Relaxed point defects in ICsSb4O6 (P6/mmm)

Each is one defect in a periodic cell, named by the atoms that it adds and removes. Nearby atoms may have rearranged, and its site needn't be the most stable one. Unless it was free, the lattice is the bulk crystal's, which may come from another functional.

One O vacancy (Cs4I4O23Sb16, charge +2), loosely relaxed in r2SCAN:
47
Lattice="0 0 9.9908 11.5869 0 0 5.7934 10.0345 0" pbc="T T T"
I 5.816 0.014 0.038
I 17.363 10.02 0.038
I 2.898 4.516 0.3
I 8.688 5.518 0.302
Sb 2.905 1.929 1.793
Sb 8.688 8.106 1.785
Sb 5.917 3.377 2.102
Sb 11.477 3.371 2.098
Sb 5.669 6.666 2.1
Sb 11.7 6.662 2.098
Sb 8.694 1.66 2.18
Sb 14.477 8.379 2.182
O 1.473 2.535 2.966
O 4.34 2.523 2.967
O 7.251 7.517 2.96
O 10.117 7.501 2.963
O 8.684 0.003 3.238
O 7.259 2.51 3.246
O 10.143 2.491 3.242
O 5.792 5.022 3.186
O 11.585 5.016 3.182
O 13.032 7.542 3.245
O 15.921 7.542 3.247
Cs 8.693 5.011 5.01
Cs 14.484 5.026 5.01
Cs 5.941 0.004 5.063
Cs 17.235 10.033 5.062
O 2.9 0 6.645
O 4.355 2.521 6.793
O 13.033 2.521 6.792
O 5.798 5.019 6.821
O 11.594 5.018 6.827
O 7.235 7.517 6.796
O 10.144 7.51 6.792
O 7.263 2.503 6.874
O 10.127 2.503 6.876
O 13.051 7.538 6.875
O 15.916 7.534 6.874
O 8.693 0.002 6.979
Sb 2.9 1.622 7.779
Sb 8.692 8.413 7.779
Sb 5.787 3.346 7.87
Sb 11.603 3.343 7.872
Sb 5.803 6.691 7.871
Sb 11.578 6.693 7.871
Sb 8.693 1.7 7.977
Sb 14.485 8.337 7.977

One O vacancy (Cs4I4O23Sb16, charge +1, atomic moments summing to 0.5 μB), relaxed in r2SCAN:
47
Lattice="0 0 9.9908 11.5869 0 0 5.7934 10.0345 0" pbc="T T T"
I 5.762 0.005 0.028
I 5.831 10.032 0.027
I 2.895 4.759 0.196
I 8.687 5.275 0.2
Sb 2.901 1.693 1.9
Sb 8.691 8.342 1.897
Sb 11.539 3.355 2.047
Sb 5.736 6.683 2.049
Sb 11.64 6.682 2.047
Sb 8.692 1.668 2.123
Sb 5.85 3.361 2.05
Sb 14.483 8.372 2.121
O 1.456 2.452 2.996
O 4.346 2.453 2.995
O 7.244 7.586 2.994
O 10.135 7.584 2.996
O 5.791 5.022 3.132
O 11.589 5.018 3.126
O 8.687 0.002 3.188
O 7.244 2.511 3.171
O 10.146 2.503 3.168
O 13.032 7.533 3.168
O 15.933 7.535 3.172
Cs 5.957 0.001 5.05
Cs 11.426 0.001 5.049
Cs 8.691 5.011 4.98
Cs 14.486 5.027 4.981
O 2.901 0 6.741
O 4.355 2.522 6.832
O 13.031 2.52 6.827
O 7.234 7.518 6.833
O 10.146 7.512 6.829
O 7.254 2.504 6.904
O 10.132 2.504 6.904
O 5.797 5.019 6.86
O 11.592 5.017 6.86
O 13.046 7.534 6.905
O 15.924 7.534 6.904
O 8.691 0.001 6.966
Sb 2.898 1.647 7.841
Sb 8.693 8.389 7.843
Sb 11.606 3.349 7.916
Sb 5.782 3.351 7.917
Sb 5.808 6.687 7.919
Sb 11.573 6.686 7.916
Sb 8.693 1.693 7.987
Sb 14.485 8.343 7.988

One I vacancy (Cs4I3O24Sb16, charge +1), relaxed in r2SCAN:
47
Lattice="0 0 9.9908 11.5869 0 0 5.7934 10.0345 0" pbc="T T T"
I 8.692 5.016 0
Sb 5.801 3.347 2.043
Sb 2.894 1.669 2.083
Sb 8.703 1.668 2.089
Sb 11.591 3.348 2.098
Sb 5.784 6.69 2.093
Sb 11.579 6.686 2.057
Sb 8.679 8.362 2.088
Sb 14.483 8.363 2.094
O 2.878 0 3.138
O 8.697 -0.001 3.148
O 1.454 2.509 3.145
O 4.359 2.496 3.099
O 7.25 2.516 3.104
O 10.154 2.491 3.149
O 5.792 5.011 3.116
O 11.588 5.021 3.13
O 7.226 7.54 3.144
O 10.13 7.523 3.116
O 13.022 7.535 3.115
O 15.927 7.526 3.152
Cs 2.898 5.018 4.995
Cs 8.684 5.015 4.994
Cs 5.796 10.032 4.991
Cs 11.589 10.028 4.982
O 8.711 0.001 6.829
O 1.441 2.49 6.827
O 10.147 2.503 6.833
O 4.357 7.538 6.834
O 7.241 7.534 6.829
O 8.687 10.031 6.819
O 4.347 2.51 6.858
O 7.243 2.51 6.858
O 5.795 5.015 6.855
O 11.599 5.017 6.865
O 10.146 7.519 6.866
O 13.039 7.526 6.871
Sb 2.895 1.664 7.879
Sb 8.696 1.671 7.885
Sb 5.794 3.345 7.92
Sb 11.592 3.339 7.888
Sb 5.798 6.689 7.885
Sb 11.593 6.685 7.932
Sb 8.692 8.365 7.882
Sb 14.494 8.368 7.889
I 2.9 5.018 9.982
I 11.597 10.029 9.975

One I vacancy (Cs4I3O24Sb16, charge -1), relaxed in r2SCAN:
47
Lattice="0 0 9.9908 11.5869 0 0 5.7934 10.0345 0" pbc="T T T"
Sb 2.892 1.666 2.049
Sb 8.727 1.664 2.04
Sb 11.601 3.312 2.038
Sb 5.789 6.722 2.039
Sb 8.665 8.366 2.049
Sb 5.804 3.341 2.05
Sb 11.584 6.693 2.058
Sb 14.498 8.365 2.051
O 8.667 0.001 3.119
O 1.478 2.538 3.133
O 4.364 2.489 3.116
O 7.267 2.512 3.098
O 10.15 2.51 3.131
O 5.796 5.024 3.09
O 11.596 5.008 3.096
O 7.242 7.515 3.137
O 10.13 7.528 3.114
O 13.031 7.541 3.117
O 15.916 7.502 3.135
O 8.715 10.033 3.122
Cs 8.686 5.014 4.994
Cs 14.48 5.014 4.996
Cs 5.798 10.033 4.992
Cs 11.585 10.029 4.98
O 8.67 0 6.846
O 1.455 2.52 6.845
O 10.13 2.527 6.844
O 4.334 7.505 6.846
O 7.247 7.514 6.845
O 4.337 2.504 6.857
O 7.244 2.503 6.86
O 5.789 5.026 6.884
O 11.593 5.006 6.89
O 10.131 7.526 6.87
O 13.036 7.531 6.858
O 8.718 10.032 6.852
Sb 2.88 1.664 7.926
Sb 8.708 1.666 7.925
Sb 5.79 3.339 7.918
Sb 11.587 3.309 7.943
Sb 5.793 6.721 7.94
Sb 11.588 6.693 7.924
Sb 8.669 8.367 7.931
Sb 14.499 8.37 7.924
I 8.689 5.017 9.983
I 14.488 5.028 9.981
I 11.582 10.023 9.978

One Sb vacancy (Cs4I4O24Sb15, charge -3), loosely relaxed in r2SCAN:
47
Lattice="0 0 9.9908 11.5869 0 0 5.7934 10.0345 0" pbc="T T T"
Sb 5.79 6.672 1.82
Sb 5.798 3.27 1.898
Sb 8.741 8.412 1.861
Sb 14.43 8.41 1.87
Sb 2.604 1.848 2.303
Sb 11.578 6.338 2.342
Sb 8.992 1.85 2.359
O 7.251 7.514 2.832
O 15.931 7.531 2.839
O 5.781 5.008 2.869
O 10.146 7.628 2.949
O 4.406 2.461 2.986
O 7.182 2.476 3.006
O 13.039 7.594 2.953
O 8.714 10.005 2.977
O 14.425 9.999 2.991
O 1.679 2.393 3.809
O 9.879 2.359 3.898
O 11.567 5.369 3.917
Cs 11.588 10.006 4.713
Cs 11.612 0.341 5.087
Cs 8.969 4.846 5.12
Cs 14.186 4.847 5.092
O 5.799 4.985 6.712
O 7.264 7.529 6.71
O 15.917 7.528 6.707
O 2.902 0.024 6.855
O 8.697 0.021 6.863
O 4.331 2.488 6.891
O 7.267 2.486 6.895
O 10.168 7.52 6.858
O 13.016 7.516 6.866
O 11.589 4.982 7.144
O 10.17 2.52 7.161
O 13.015 2.522 7.156
Sb 5.796 6.681 7.735
Sb 8.664 8.344 7.848
Sb 5.799 3.383 7.873
Sb 14.522 8.34 7.853
Sb 2.957 1.622 8.025
Sb 8.642 1.622 8.029
Sb 11.588 6.756 8.01
Sb 11.593 3.349 8.256
I 5.793 0.004 9.735
I 2.952 5.059 9.679
I 8.645 5.06 9.674
I 5.802 9.944 9.667

One Sb vacancy (Cs4I4O24Sb15, charge -2, atomic moments summing to 0.8 μB), loosely relaxed in r2SCAN:
47
Lattice="0 0 9.9908 11.5869 0 0 5.7934 10.0345 0" pbc="T T T"
Sb 5.792 6.671 1.828
Sb 8.728 8.407 1.849
Sb 5.798 3.281 1.886
Sb 14.445 8.407 1.858
Sb 2.622 1.841 2.306
Sb 11.583 6.381 2.322
Sb 8.972 1.84 2.354
O 7.258 7.516 2.841
O 15.927 7.533 2.846
O 5.783 5.003 2.876
O 10.154 7.631 2.942
O 13.035 7.6 2.95
O 4.403 2.461 2.978
O 7.186 2.475 2.997
O 8.721 10.009 2.968
O 14.424 10.003 2.983
O 1.66 2.411 3.795
O 9.899 2.377 3.875
O 11.572 5.319 3.862
Cs 11.587 10.033 4.765
Cs 11.604 0.281 5.097
Cs 8.907 4.865 5.125
Cs 14.254 4.869 5.102
O 5.797 4.989 6.733
O 7.26 7.527 6.726
O 15.921 7.529 6.72
O 2.895 0.02 6.85
O 10.163 7.513 6.846
O 8.698 0.019 6.855
O 4.33 2.489 6.884
O 7.267 2.49 6.889
O 13.019 7.509 6.855
O 10.167 2.515 7.134
O 13.018 2.52 7.125
O 11.588 4.983 7.104
Sb 5.794 6.684 7.756
Sb 8.669 8.344 7.847
Sb 14.515 8.342 7.85
Sb 5.797 3.374 7.876
Sb 2.951 1.625 8.012
Sb 8.645 1.622 8.017
Sb 11.587 6.746 7.992
Sb 11.594 3.35 8.22
I 8.65 5.057 9.744
I 5.803 9.962 9.745
I 2.941 5.052 9.753
I 11.586 10.026 9.756

One interstitial O atom (Cs4I4O25Sb16, charge -2), loosely relaxed in r2SCAN:
49
Lattice="0 0 9.9908 11.5869 0 0 5.7934 10.0345 0" pbc="T T T"
I 8.672 4.957 0.193
I 14.466 5.081 0.189
I 11.624 10.032 0.286
I 11.184 0.017 0.655
Sb 2.719 1.688 1.964
Sb 8.526 8.358 1.962
Sb 8.564 1.672 2.139
Sb 5.698 3.335 2.053
Sb 11.43 3.368 2.102
Sb 5.643 6.677 2.094
Sb 11.493 6.701 2.06
Sb 14.367 8.367 2.138
O 2.731 0.005 3.003
O 4.195 2.489 3.016
O 10 7.566 3.023
O 12.922 2.538 3.115
O 5.653 4.996 3.143
O 7.135 7.507 3.104
O 8.558 0.002 3.217
O 7.083 2.502 3.193
O 10.001 2.551 3.204
O 11.439 5.045 3.158
O 12.892 7.526 3.19
O 15.804 7.489 3.203
Cs 11.626 10.032 4.901
Cs 0.034 0.006 5.011
Cs 2.913 4.872 4.987
Cs 8.697 5.168 4.987
O 4.522 2.732 6.635
O 10.33 7.299 6.615
O 11.851 4.79 6.836
O 6.029 5.246 6.841
O 9.512 10.033 6.842
O 1.581 2.206 6.899
O 7.43 2.662 6.862
O 13.236 7.384 6.858
O 7.388 7.807 6.885
O 8.61 0.007 6.975
O 10.292 2.345 6.974
O 4.51 7.715 6.969
Sb 5.848 3.49 7.787
Sb 11.654 6.548 7.775
Sb 11.818 3.152 7.947
Sb 6.026 6.89 7.943
Sb 3.151 1.522 7.996
Sb 8.722 1.708 7.99
Sb 14.524 8.341 7.987
Sb 8.954 8.498 7.986
O 7.9 10.02 8.794

One interstitial O atom (Cs4I4O25Sb16, charge -1, atomic moments summing to 0.7 μB), loosely relaxed in r2SCAN:
49
Lattice="0 0 9.9908 11.5869 0 0 5.7934 10.0345 0" pbc="T T T"
I 14.494 5.071 0.093
I 11.647 9.99 0.125
I 11.192 0.043 0.541
Sb 2.752 1.681 1.976
Sb 8.567 8.348 1.992
Sb 8.585 1.688 2.1
Sb 5.713 3.352 2.051
Sb 11.469 3.376 2.098
Sb 5.674 6.688 2.093
Sb 11.516 6.7 2.089
Sb 14.386 8.369 2.115
O 2.766 0.003 3.018
O 4.227 2.494 3.024
O 12.943 2.529 3.111
O 5.669 5.006 3.144
O 7.155 7.511 3.118
O 10.032 7.554 3.073
O 8.578 0.017 3.168
O 7.115 2.514 3.169
O 10.022 2.551 3.171
O 11.475 5.04 3.178
O 12.926 7.541 3.192
O 15.829 7.513 3.184
Cs 5.859 0.056 4.91
Cs 11.567 0.021 4.951
Cs 2.914 4.937 4.998
Cs 8.691 5.065 4.989
O 3.526 0.03 6.728
O 4.475 2.673 6.741
O 10.32 7.36 6.766
O 7.374 2.648 6.863
O 11.803 4.829 6.913
O 5.959 5.211 6.853
O 13.192 7.389 6.933
O 7.338 7.772 6.865
O 8.597 0.011 6.967
O 1.505 2.162 6.968
O 10.248 2.38 6.969
O 4.476 7.698 6.964
Sb 5.847 3.481 7.846
Sb 8.927 8.48 7.815
Sb 11.694 6.537 7.924
Sb 3.14 1.554 7.981
Sb 8.691 1.709 7.989
Sb 11.749 3.157 7.997
Sb 5.963 6.856 7.953
Sb 14.522 8.37 8.013
O 8.129 9.853 8.972
I 8.719 5.053 9.987

One interstitial I atom (Cs4I5O24Sb16, charge +1), loosely relaxed in r2SCAN:
49
Lattice="0 0 9.9908 11.5869 0 0 5.7934 10.0345 0" pbc="T T T"
I 5.808 0.001 0.001
I 5.81 8.743 0.47
Sb 2.83 1.551 2.085
Sb 8.758 1.551 2.086
Sb 5.792 3.156 2.052
Sb 11.585 3.456 2.211
Sb 11.595 6.691 2.333
Sb 8.699 8.211 2.253
Sb 14.486 8.21 2.252
Sb 5.805 6.449 2.369
O 4.338 2.317 3.086
O 7.243 2.31 3.082
O 1.447 2.48 3.144
O 10.138 2.48 3.151
O 8.537 9.944 3.186
O 14.639 9.941 3.186
O 5.793 4.739 3.288
O 4.316 7.297 3.333
O 7.286 7.301 3.342
O 11.59 5.027 3.41
O 10.161 7.537 3.392
O 13.033 7.526 3.396
Cs 0.001 -0.001 4.991
Cs 5.795 -0.001 4.995
Cs 2.9 5.02 5
Cs 8.691 5.018 4.998
O 4.352 2.512 6.592
O 7.223 2.501 6.598
O 10.101 2.724 6.641
O 13.068 2.729 6.649
O 5.793 5.011 6.583
O 11.591 5.287 6.707
O 2.753 0.088 6.791
O 8.837 0.088 6.796
O 7.244 7.556 6.831
O 15.936 7.558 6.835
O 10.143 7.717 6.903
O 13.043 7.712 6.903
Sb 11.58 3.574 7.617
Sb 2.901 1.818 7.73
Sb 8.683 1.82 7.732
Sb 5.787 3.348 7.659
Sb 5.796 6.587 7.775
Sb 11.592 6.872 7.939
Sb 8.629 8.481 7.895
Sb 14.552 8.483 7.9
I 11.568 1.326 9.492
I 14.475 5.019 9.947
I 8.691 5.019 9.97

One interstitial I atom (Cs4I5O24Sb16, charge -1), relaxed in r2SCAN:
49
Lattice="0 0 9.9908 11.5869 0 0 5.7934 10.0345 0" pbc="T T T"
I 5.791 0.009 0.03
I 2.914 5.006 0.024
I 8.708 5.034 0.032
I 17.294 9.975 1.778
Sb 5.764 3.327 2.146
Sb 11.559 6.662 2.139
Sb 2.839 1.628 2.224
Sb 11.544 3.296 2.234
Sb 8.632 8.339 2.232
Sb 8.661 1.63 2.254
Sb 5.749 6.673 2.259
Sb 14.459 8.344 2.264
O 4.324 2.487 3.197
O 7.177 2.49 3.232
O 5.751 4.962 3.245
O 11.553 5.009 3.211
O 10.12 7.485 3.204
O 12.969 7.485 3.241
O 10.031 2.603 3.323
O 13.06 2.582 3.315
O 7.277 7.378 3.328
O 15.82 7.369 3.341
O 8.781 10.005 3.318
O 14.293 10.008 3.342
Cs 5.803 0.002 5.044
Cs 2.903 5.024 5.043
Cs 8.7 5.021 5.04
Cs 0.19 0.075 5.11
O 3.061 0.036 6.79
O 8.63 0.036 6.775
O 1.558 2.636 6.787
O 10.139 2.637 6.778
O 5.85 5.037 6.85
O 11.643 5.073 6.839
O 4.343 7.469 6.78
O 7.348 7.474 6.786
O 4.418 2.553 6.86
O 7.279 2.556 6.854
O 10.21 7.555 6.858
O 13.071 7.556 6.863
Sb 2.945 1.705 7.87
Sb 8.754 1.699 7.852
Sb 5.85 3.387 7.929
Sb 11.638 3.377 7.854
Sb 5.843 6.738 7.855
Sb 11.64 6.718 7.927
Sb 8.737 8.402 7.867
Sb 14.551 8.41 7.857
I 0.072 0.063 8.493

One interstitial Cs atom (Cs5I4O24Sb16, charge +1), loosely relaxed in r2SCAN:
49
Lattice="0 0 9.9908 11.5869 0 0 5.7934 10.0345 0" pbc="T T T"
I 5.775 0.018 0.004
Sb 2.89 1.672 1.68
Sb 5.881 3.405 1.928
Sb 11.493 3.402 1.928
Sb 8.691 8.268 1.928
Sb 8.682 1.664 2.032
Sb 5.789 6.692 2.032
Sb 11.589 6.689 2.028
Sb 14.484 8.369 2.006
O 2.899 0.009 2.773
O 4.333 2.521 2.759
O 13.029 2.504 2.763
O 7.219 2.491 3.076
O 10.144 2.501 3.07
O 5.781 5.016 3.083
O 11.599 5.014 3.081
O 7.239 7.546 3.072
O 10.144 7.549 3.071
O 13.047 7.532 3.083
O 15.92 7.537 3.089
O 14.481 10.022 3.097
Cs 2.903 1.694 4.99
Cs 8.687 5.019 4.995
Cs 14.48 5.436 4.994
Cs 11.937 9.829 4.997
Cs 17.038 9.832 4.995
O 7.226 2.493 6.916
O 10.149 2.502 6.914
O 5.775 5.008 6.905
O 11.609 5.014 6.9
O 7.242 7.533 6.91
O 10.149 7.543 6.902
O 13.053 7.536 6.903
O 15.925 7.534 6.899
O 14.487 10.023 6.893
O 2.893 -0.001 7.196
O 1.449 2.504 7.216
O 4.341 2.501 7.228
Sb 8.69 1.666 7.957
Sb 5.791 6.684 7.954
Sb 11.594 6.69 7.952
Sb 8.696 8.261 8.048
Sb 14.491 8.369 7.982
Sb 5.879 3.397 8.061
Sb 11.501 3.403 8.055
Sb 2.89 1.656 8.298
I 0.016 0.013 9.98
I 2.896 5 9.983
I 8.688 5.022 9.98

One interstitial Cs atom (Cs5I4O24Sb16, charge +2, atomic moments summing to 0.8 μB), loosely relaxed in r2SCAN:
49
Lattice="0 0 9.9908 11.5869 0 0 5.7934 10.0345 0" pbc="T T T"
I 5.713 0.049 0.007
Sb 2.888 1.668 1.649
Sb 5.887 3.408 1.92
Sb 11.486 3.408 1.919
Sb 8.692 8.249 1.925
Sb 8.681 1.666 2.039
Sb 5.784 6.688 2.039
Sb 11.598 6.697 2.028
Sb 14.49 8.371 2.014
O 2.891 0.015 2.735
O 1.449 2.492 2.728
O 4.323 2.502 2.72
O 7.213 2.492 3.074
O 10.147 2.509 3.065
O 5.769 5.009 3.082
O 11.611 5.013 3.068
O 7.242 7.544 3.07
O 13.05 7.536 3.083
O 15.923 7.539 3.093
O 10.148 7.552 3.069
O 14.485 10.026 3.097
Cs 2.902 1.689 4.991
Cs 8.688 5.015 4.993
Cs 14.481 5.448 4.994
Cs 11.947 9.823 4.994
Cs 17.024 9.829 4.997
O 7.222 2.5 6.922
O 10.155 2.503 6.914
O 5.765 5.007 6.916
O 11.618 5.009 6.9
O 7.24 7.537 6.909
O 10.146 7.546 6.905
O 13.051 7.539 6.897
O 15.922 7.537 6.899
O 14.484 10.027 6.893
O 2.897 0.011 7.243
O 1.462 2.494 7.258
O 4.334 2.493 7.262
Sb 8.693 1.668 7.95
Sb 11.599 6.69 7.945
Sb 5.784 6.692 7.952
Sb 14.485 8.371 7.974
Sb 5.888 3.404 8.07
Sb 11.493 3.41 8.062
Sb 8.693 8.243 8.051
Sb 2.894 1.661 8.333
I 0.077 0.04 9.967
I 2.897 4.919 9.983
I 8.692 5.045 9.987

One interstitial Sb atom (Cs4I4O24Sb17, charge +5), relaxed in r2SCAN:
49
Lattice="0 0 9.9908 11.5869 0 0 5.7934 10.0345 0" pbc="T T T"
Sb 2.849 0.001 0.029
I 5.77 0.028 0.007
I 17.313 10.007 0.041
I 2.898 4.113 0.076
Sb 11.506 3.342 2.13
Sb 5.879 3.367 2.128
Sb 5.696 6.672 2.135
Sb 11.626 6.66 2.123
Sb 8.682 1.638 2.176
Sb 14.452 8.371 2.171
Sb 2.905 1.709 2.383
Sb 8.666 8.34 2.395
O 4.402 2.53 3.217
O 7.257 2.506 3.22
O 10.111 2.507 3.218
O 12.97 2.483 3.219
O 5.818 5.019 3.183
O 11.591 5.003 3.169
O 10.141 7.47 3.22
O 13.003 7.53 3.206
O 15.865 7.481 3.215
O 7.14 7.565 3.225
O 14.476 10.02 3.235
O 2.942 0.007 3.376
Cs 5.981 0.005 5.016
Cs 8.677 4.871 5.025
Cs 14.453 5.161 5.021
Cs 17.142 10.032 5.026
O 8.711 10.025 6.669
O 8.63 0.018 6.801
O 4.396 2.528 6.827
O 10.119 2.5 6.834
O 12.976 2.501 6.824
O 7.257 2.567 6.829
O 10.145 7.485 6.823
O 13.005 7.526 6.819
O 15.863 7.538 6.823
O 7.125 7.568 6.832
O 5.759 5.046 6.875
O 11.575 5.004 6.885
Sb 2.9 1.694 7.65
Sb 8.66 8.324 7.659
Sb 8.666 1.665 7.867
Sb 11.509 3.343 7.922
Sb 5.857 3.39 7.919
Sb 5.664 6.701 7.92
Sb 11.629 6.668 7.917
Sb 14.429 8.401 7.861
I 8.638 5.919 9.956

One interstitial Sb atom (Cs4I4O24Sb17, charge +3), loosely relaxed in r2SCAN:
49
Lattice="0 0 9.9908 11.5869 0 0 5.7934 10.0345 0" pbc="T T T"
I 0.064 0.038 0.142
I 8.758 5.054 0.195
I 5.821 0.015 0.327
I 14.485 5.029 0.278
Sb 3.439 1.985 1.431
Sb 11.625 3.62 1.682
Sb 8.916 8.287 1.713
Sb 8.809 1.638 2.076
Sb 6.161 3.558 2.092
Sb 5.829 6.795 2.09
Sb 11.752 6.802 2.144
Sb 14.567 8.405 2.263
O 2.866 0.209 2.424
O 1.609 2.422 2.409
O 10.583 2.302 2.791
O 7.27 8.001 2.819
Sb 0.888 0.562 2.854
O 4.554 2.63 2.892
O 11.685 5.021 3.051
O 10.186 7.64 3.062
O 7.549 2.671 3.191
O 6.091 5.189 3.21
O 8.873 0.072 3.276
O 4.49 7.625 3.28
O 13.126 7.577 3.337
Cs 14.48 5.066 5.047
Cs 8.655 5 5.109
Cs 11.63 9.999 5.05
Cs 16.782 9.653 5.754
O 12.829 2.384 6.621
O 8.484 9.901 6.634
O 4.193 2.409 6.71
O 11.448 4.942 6.8
O 10.006 7.431 6.82
O 9.934 2.403 6.919
O 7.062 2.387 6.965
O 5.604 4.912 6.975
O 7.052 7.388 6.969
O 12.903 7.45 7.018
O 14.279 9.928 7.23
O 15.741 7.385 7.253
Sb 2.701 1.553 7.658
Sb 11.482 3.25 7.796
Sb 8.566 8.312 7.824
Sb 5.546 3.192 7.927
Sb 11.396 6.566 7.93
Sb 8.505 1.67 8.089
Sb 5.696 6.507 8.122
Sb 14.24 8.222 8.237

One interstitial Sb atom (Cs4I4O24Sb17, charge +4, atomic moments summing to 0.8 μB), loosely relaxed in r2SCAN:
49
Lattice="0 0 9.9908 11.5869 0 0 5.7934 10.0345 0" pbc="T T T"
I 5.782 0.02 0.02
I 2.889 4.34 0.038
Sb 8.651 10.033 0.026
I 17.319 10.018 0.023
Sb 8.677 1.66 2.134
Sb 11.544 3.338 2.138
Sb 5.83 3.364 2.138
Sb 5.728 6.678 2.141
Sb 11.594 6.661 2.132
Sb 14.451 8.354 2.132
Sb 2.9 1.698 2.48
Sb 8.668 8.333 2.476
O 7.254 2.514 3.192
O 10.109 2.503 3.188
O 5.805 5.021 3.186
O 11.583 5.001 3.175
O 13.01 7.523 3.185
O 15.866 7.489 3.191
O 14.467 10.024 3.173
O 12.968 2.519 3.297
O 4.396 2.556 3.295
O 10.149 7.446 3.289
O 7.139 7.532 3.291
O 8.723 10.031 3.475
Cs 6.003 0.004 5.015
Cs 8.674 4.867 5.019
Cs 14.455 5.165 5.019
Cs 17.122 10.033 5.02
O 2.904 0.001 6.578
O 4.399 2.549 6.761
O 12.971 2.537 6.759
O 7.13 7.531 6.765
O 10.144 7.463 6.757
O 13.007 7.532 6.842
O 15.866 7.525 6.848
O 8.647 0.013 6.861
O 10.116 2.51 6.855
O 7.259 2.556 6.853
O 5.767 5.038 6.871
O 11.575 5.012 6.876
Sb 2.895 1.702 7.572
Sb 8.658 8.335 7.575
Sb 8.673 1.68 7.905
Sb 5.825 3.379 7.912
Sb 11.54 3.35 7.913
Sb 5.706 6.695 7.915
Sb 11.594 6.678 7.907
Sb 14.437 8.377 7.899
I 8.646 5.699 9.984

O in place of one I atom (Cs4I3O25Sb16, charge -1), loosely relaxed in r2SCAN:
48
Lattice="0 0 9.9908 11.5869 0 0 5.7934 10.0345 0" pbc="T T T"
I 11.644 9.94 0.247
I 2.907 5.035 0.267
I 8.586 5.001 0.266
Sb 2.861 1.568 1.992
Sb 5.743 3.303 2.005
Sb 11.534 3.288 1.982
Sb 11.588 6.631 2.009
Sb 8.641 1.607 2.079
Sb 5.772 6.653 2.132
Sb 8.668 8.272 2.098
Sb 14.499 8.336 2.126
O 1.38 2.39 3.008
O 4.29 2.441 3.038
O 7.183 2.459 3.087
O 10.108 2.461 3.093
O 11.592 4.949 3.054
O 5.725 4.952 3.112
O 10.148 7.46 3.106
O 13.031 7.46 3.09
O 8.644 9.966 3.12
O 7.245 7.442 3.196
O 4.357 7.524 3.211
O 14.455 10.003 3.193
Cs 5.681 0.041 5.018
Cs 2.843 4.92 4.988
Cs 8.794 4.915 5.024
Cs 11.605 0.055 5.103
O 11.446 5.095 6.716
O 4.444 2.365 6.757
O 5.829 4.94 6.848
O 12.996 7.571 6.848
O 10.075 7.696 6.841
O 2.603 0.051 6.937
O 10.286 2.395 6.898
O 7.372 2.453 6.856
O 13.276 2.951 6.92
O 4.304 7.401 6.91
O 7.194 7.478 6.914
O 14.587 9.973 6.913
Sb 5.785 3.187 7.838
Sb 11.489 6.658 7.817
Sb 8.811 1.639 7.929
Sb 5.776 6.563 7.932
Sb 14.453 8.293 7.932
Sb 8.604 8.424 7.932
Sb 2.715 1.715 8.084
Sb 11.687 3.287 8.061
O 12.401 1.522 8.859

O in place of one Cs atom (Cs3I4O25Sb16, charge -1), loosely relaxed in r2SCAN:
48
Lattice="0 0 9.9908 11.5869 0 0 5.7934 10.0345 0" pbc="T T T"
I 5.753 0.004 0.018
I 11.552 0.002 0.026
I 8.663 5.024 0.089
I 14.45 5.005 0.086
Sb 2.852 1.775 1.975
Sb 5.812 3.341 2.037
Sb 11.599 6.696 2.035
Sb 8.647 8.266 1.971
Sb 8.685 1.656 2.143
Sb 11.518 3.362 2.071
Sb 5.721 6.672 2.067
Sb 14.479 8.38 2.141
O 2.854 0.002 2.991
O 4.313 2.535 3.042
O 10.103 7.503 3.043
O 13.062 2.634 3.063
O 5.762 4.994 3.11
O 11.549 5.043 3.108
O 7.268 7.403 3.05
O 13.001 7.526 3.149
O 8.622 0 3.206
O 7.212 2.514 3.154
O 10.093 2.569 3.177
O 15.886 7.465 3.175
O 2.972 0 4.415
Cs 2.873 4.975 5.008
Cs 8.668 5.06 5.009
Cs 11.593 10.033 5.038
O 8.629 0.001 6.911
O 4.32 2.497 6.909
O 7.202 2.494 6.92
O 10.067 2.585 6.887
O 13.035 2.592 6.871
O 5.749 4.986 6.885
O 11.548 5.047 6.882
O 7.247 7.43 6.88
O 10.119 7.535 6.909
O 13.002 7.537 6.925
O 15.867 7.457 6.884
O 8.686 10.029 6.974
Sb 2.836 1.686 7.943
Sb 8.68 1.671 7.948
Sb 11.557 3.359 7.916
Sb 5.76 6.672 7.919
Sb 8.635 8.34 7.947
Sb 14.479 8.365 7.948
Sb 5.756 3.33 7.964
Sb 11.553 6.7 7.965

O in place of one Cs atom (Cs3I4O25Sb16, charge -3), loosely relaxed in r2SCAN:
48
Lattice="0 0 9.9908 11.5869 0 0 5.7934 10.0345 0" pbc="T T T"
Sb 2.949 1.592 1.934
Sb 8.786 8.439 1.931
Sb 8.703 1.667 1.98
Sb 5.741 3.34 2.044
Sb 11.643 3.355 2.025
Sb 5.862 6.684 2.009
Sb 14.508 8.349 1.988
Sb 11.533 6.693 2.067
O 1.491 2.517 3.033
O 7.271 2.532 3.03
O 10.136 2.53 3.014
O 4.363 7.498 3.02
O 7.314 7.503 3.006
O 13.087 7.478 3.042
O 14.419 10.028 3.028
O 4.416 2.43 3.146
O 5.793 5.024 3.115
O 11.558 5.008 3.144
O 10.242 7.636 3.185
O 2.965 0.004 3.376
O 3.095 0.014 4.783
Cs 5.851 -0.001 4.951
Cs 2.88 4.801 4.958
Cs 8.685 5.24 4.959
O 14.373 10.028 6.81
O 7.126 2.476 6.901
O 10.016 2.586 6.874
O 5.708 4.982 6.909
O 11.478 5.054 6.929
O 15.814 7.441 6.868
O 12.926 7.538 6.929
O 4.244 2.514 7.022
O 12.982 2.601 6.972
O 7.199 7.442 6.966
O 10.047 7.543 7.035
O 2.808 0.006 7.233
Sb 8.62 1.64 7.91
Sb 14.425 8.385 7.916
Sb 5.732 3.334 8.011
Sb 11.465 3.366 7.966
Sb 5.683 6.666 7.954
Sb 11.516 6.7 8.033
Sb 2.773 1.737 8.115
Sb 8.567 8.311 8.12
I 5.775 0 9.91
I 11.468 0.014 9.872
I 8.637 4.832 9.861
I 14.445 5.198 9.863
